Relaxed surfaces of Na2TeO4 (Pbcn)

Miller indices refer to the conventional cell with roughly a = 5.8 Å, b = 12.2 Å, c = 5.2 Å. A slab's termination, or an adsorbate's site, needn't be the most stable one. Unless it was free, the lattice is the bulk crystal's, which may come from another functional.

A (110) slab (16 Na, 32 O and 8 Te atoms), relaxed in r2SCAN:
56
Lattice="5.2138 0 0 0 13.4363 0 0 0 23.9193" pbc="T T F"
O 4.458 6.547 7.466
O 3.363 13.266 7.466
Na 3.766 2.114 7.766
Na 4.055 8.832 7.766
Na 1.297 0.48 8.133
Na 1.31 7.199 8.133
O 2.202 5.041 8.165
O 0.405 11.759 8.165
O 4.804 3.958 8.615
O 3.017 10.676 8.615
Te 3.86 5.727 9.005
Te 3.961 12.445 9.005
O 1.95 2.462 9.092
O 0.657 9.18 9.092
O 4.709 0.585 9.651
Te 1.265 4.096 9.666
O 3.112 7.303 9.651
Te 1.342 10.814 9.666
O 0.338 5.881 10.031
O 2.269 12.599 10.031
O 2.947 4.713 10.53
O 4.873 11.431 10.53
Na 3.832 2.418 10.602
Na 3.989 9.136 10.602
Na 1.239 0.908 11.227
O 0.559 3.42 11.235
Na 1.368 7.626 11.227
O 2.048 10.138 11.235
O 3.166 2.114 12.684
Na 3.846 4.626 12.692
O 4.655 8.832 12.684
Na 3.975 11.344 12.692
Na 1.225 3.116 13.317
Na 1.382 9.834 13.317
O 0.34 0.821 13.389
O 2.267 7.539 13.389
O 4.876 6.371 13.888
O 2.945 13.09 13.888
Te 3.872 1.438 14.254
O 2.102 4.949 14.268
Te 3.949 8.156 14.254
O 0.505 11.667 14.268
O 4.557 3.072 14.827
O 3.264 9.79 14.827
Te 1.354 6.525 14.914
Te 1.253 13.244 14.914
O 2.197 1.576 15.304
O 0.41 8.295 15.304
O 4.809 0.493 15.754
Na 3.903 5.053 15.787
O 3.012 7.211 15.754
Na 3.917 11.772 15.787
Na 1.159 3.42 16.153
Na 1.448 10.138 16.153
O 0.756 5.705 16.453
O 1.851 12.423 16.453

A (100) slab (16 Na, 32 O and 8 Te atoms), relaxed in r2SCAN:
56
Lattice="5.2138 0 0 0 12.1495 0 0 0 25.751" pbc="T T F"
O 2.173 0.566 7.645
O 4.425 2.243 7.571
O 1.818 9.906 7.571
O 4.78 11.583 7.645
Na 1.286 2.535 8.389
Na 3.893 9.615 8.389
Te 3.839 0.87 8.652
Te 1.232 11.28 8.652
Na 4.001 4.075 8.787
Na 1.394 8.074 8.787
O 0.304 0.64 9.702
O 2.911 11.51 9.702
O 3.088 2.08 9.868
O 0.481 10.069 9.868
O 0.641 3.966 10.101
O 3.248 8.183 10.101
O 3.017 5.468 10.258
O 0.41 6.681 10.258
Te 1.351 5.194 11.29
Te 3.958 6.956 11.29
Na 1.44 1.608 11.43
Na 4.047 10.541 11.43
Na 4.017 3.264 11.501
Na 1.41 8.886 11.501
O 4.879 5.456 12.309
O 2.272 6.694 12.309
O 2.042 3.948 12.463
O 4.649 8.201 12.463
O 4.649 2.127 13.288
O 2.042 10.023 13.288
O 2.272 0.619 13.442
O 4.879 11.531 13.442
Na 1.41 2.811 14.25
Na 4.017 9.339 14.25
Na 4.047 4.466 14.321
Na 1.44 7.683 14.321
Te 3.958 0.881 14.461
Te 1.351 11.268 14.461
O 0.41 0.607 15.493
O 3.017 11.543 15.493
O 3.248 2.108 15.65
O 0.641 10.041 15.65
O 0.481 3.995 15.883
O 3.088 8.155 15.883
O 2.911 5.435 16.049
O 0.304 6.715 16.049
Na 1.394 2 16.964
Na 4.001 10.15 16.964
Te 1.232 5.205 17.099
Te 3.839 6.944 17.099
Na 3.893 3.54 17.362
Na 1.286 8.609 17.362
O 4.78 5.508 18.106
O 2.173 6.641 18.106
O 1.818 3.832 18.18
O 4.425 8.318 18.18

A (130) slab (32 Na, 64 O and 16 Te atoms), relaxed in r2SCAN:
112
Lattice="5.2138 0 0 0 21.0697 0 0 0 27.8744" pbc="T T F"
O 2.057 4.413 6.959
O 0.55 14.948 6.959
Na 3.466 6.164 7.757
Na 4.355 16.699 7.757
O 0.666 1.79 8.069
O 1.941 12.325 8.069
O 3.473 8.466 8.188
Na 1.556 9.898 8.219
O 4.348 19.001 8.188
Na 1.051 20.433 8.219
Te 1.145 3.548 8.254
Te 1.462 14.083 8.254
O 4.799 4.414 8.61
O 3.022 14.949 8.61
Na 3.871 1.953 9.384
Na 3.95 12.488 9.384
O 0.599 7.773 9.522
O 2.008 18.308 9.522
O 4.874 10.458 9.573
O 2.947 20.993 9.573
O 2.18 3.495 9.77
O 0.427 14.03 9.77
Te 4.145 8.78 9.871
Te 3.676 19.315 9.871
O 3.189 7.052 10.525
O 4.632 17.586 10.525
Na 3.991 4.891 10.626
Na 3.83 15.426 10.626
O 2.46 9.458 10.662
O 0.147 19.993 10.662
Na 1.313 0.846 11.05
Na 1.294 11.38 11.05
Te 1.509 7.749 11.301
Te 1.098 18.284 11.301
O 4.641 2.625 11.516
O 3.18 13.16 11.516
O 0.771 6.098 11.723
O 5.059 8.766 11.704
O 1.836 16.633 11.723
O 2.761 19.301 11.704
Na 1.329 3.956 11.769
Na 1.277 14.491 11.769
O 2.231 1.901 12.846
O 0.376 12.436 12.846
O 3.252 4.55 12.899
Na 4.083 6.683 12.875
O 4.569 15.085 12.899
Na 3.738 17.217 12.875
O 2.23 8.018 12.991
O 0.377 18.553 12.991
Te 3.921 2.856 13.21
Te 3.9 13.39 13.21
Na 4.04 9.558 13.662
Na 3.781 20.093 13.662
O 4.832 1.177 13.845
O 2.989 11.712 13.845
O 0.382 3.563 14.029
O 2.225 14.098 14.029
Na 1.433 5.717 14.213
Na 1.174 16.252 14.213
Te 1.293 1.885 14.664
Te 1.314 12.419 14.664
O 4.837 7.257 14.883
O 2.984 17.791 14.883
O 1.962 0.19 14.976
O 2.983 2.839 15.029
Na 1.476 8.593 14.999
O 0.645 10.725 14.976
O 4.838 13.374 15.029
Na 1.131 19.127 14.999
Na 3.884 0.784 16.105
Na 3.936 11.319 16.105
O 2.452 6.509 16.17
O 3.378 9.177 16.151
O 0.155 17.044 16.17
O 4.443 19.712 16.151
O 0.573 2.115 16.358
O 2.034 12.65 16.358
Te 4.116 7.526 16.573
Te 3.705 18.061 16.573
Na 3.901 3.895 16.824
Na 3.92 14.43 16.824
O 5.067 5.817 17.212
Na 1.384 10.384 17.248
O 2.753 16.352 17.212
Na 1.223 20.919 17.248
O 0.582 8.223 17.349
O 2.025 18.758 17.349
Te 1.538 6.495 18.004
Te 1.069 17.03 18.004
O 3.034 1.245 18.104
O 4.786 11.78 18.104
O 2.267 4.817 18.301
O 0.34 15.352 18.301
O 3.206 7.502 18.353
O 4.614 18.037 18.353
Na 1.343 2.787 18.491
Na 1.264 13.322 18.491
O 0.415 0.326 19.265
O 2.192 10.861 19.265
Te 4.069 1.192 19.62
Te 3.752 11.727 19.62
Na 4.163 5.377 19.655
O 0.866 6.809 19.686
Na 3.658 15.912 19.655
O 1.741 17.344 19.686
O 4.548 2.95 19.806
O 3.272 13.485 19.806
Na 0.859 9.111 20.117
Na 1.748 19.646 20.117
O 3.157 0.327 20.915
O 4.664 10.862 20.915

A (101) slab (24 Na, 48 O and 12 Te atoms), relaxed in r2SCAN:
84
Lattice="7.753 0 0 0 12.1495 0 0 0 27.0947" pbc="T T F"
O 6.606 3.961 7.567
O 0.396 6.412 7.82
Na 4.305 3.698 7.954
O 2.533 1.991 8.101
O 4.592 11.386 8.301
Na 7.274 1.841 8.525
Na 7.305 8.49 8.562
Na 3.488 9.446 8.556
O 1.915 11.531 8.679
Te 3.577 0.667 8.836
Te 7.19 5.201 8.789
O 5.007 1.797 9.17
O 5.344 5.489 9.358
O 5.169 8.235 9.396
O 0.074 3.989 10.024
O 0.148 9.949 10.237
O 7.332 6.687 10.302
Na 1.786 2.689 10.529
Na 5.559 10.445 10.493
Te 1.509 11.181 10.531
O 0.204 0.581 10.586
O 3 0.504 10.676
Na 5.559 3.344 10.686
Te 5.476 6.997 10.747
O 2.832 9.896 10.739
Na 1.553 7.634 10.949
O 3.597 6.665 11.233
O 3.442 3.872 11.352
O 5.634 5.483 12.11
O 5.766 8.252 12.071
O 6.36 2.153 12.36
Te 7.641 0.835 12.55
O 1.167 11.399 12.482
Na 3.829 1.677 12.558
Na 7.668 4.349 12.589
Te 3.757 5.175 12.615
Na 3.686 8.955 12.591
Na 7.557 9.425 12.558
O 6.165 11.577 12.584
O 1.312 1.991 12.767
O 1.868 5.464 13.102
O 1.585 8.199 13.145
O 4.143 3.95 13.95
O 3.86 6.685 13.993
O 4.416 10.158 14.327
O 7.315 0.572 14.511
Na 5.924 2.724 14.537
Na 2.041 3.195 14.504
Te 1.97 6.975 14.48
Na 5.813 7.801 14.506
Na 1.899 10.473 14.537
Te 5.84 11.314 14.545
O 4.561 0.75 14.613
O 7.121 9.996 14.735
O 7.714 3.897 15.024
O 0.094 6.666 14.985
O 2.285 8.277 15.743
O 2.131 5.485 15.861
Na 4.175 4.515 16.145
Te 0.252 5.153 16.347
O 2.895 2.254 16.355
Na 0.169 8.806 16.409
O 2.727 11.646 16.419
O 5.524 11.568 16.509
Te 4.219 0.969 16.564
Na 0.169 1.704 16.602
Na 3.942 9.461 16.566
O 6.149 5.463 16.792
O 5.58 2.2 16.858
O 5.654 8.161 17.071
O 0.559 3.914 17.699
O 0.384 6.66 17.736
O 0.72 10.353 17.924
Te 6.291 6.948 18.305
Te 2.151 11.482 18.259
O 3.812 0.618 18.415
Na 2.239 2.703 18.539
Na 6.175 3.66 18.533
Na 6.207 10.309 18.569
O 1.136 0.763 18.794
O 3.195 10.159 18.994
Na 1.423 8.452 19.141
O 5.332 5.738 19.275
O 6.875 8.188 19.528
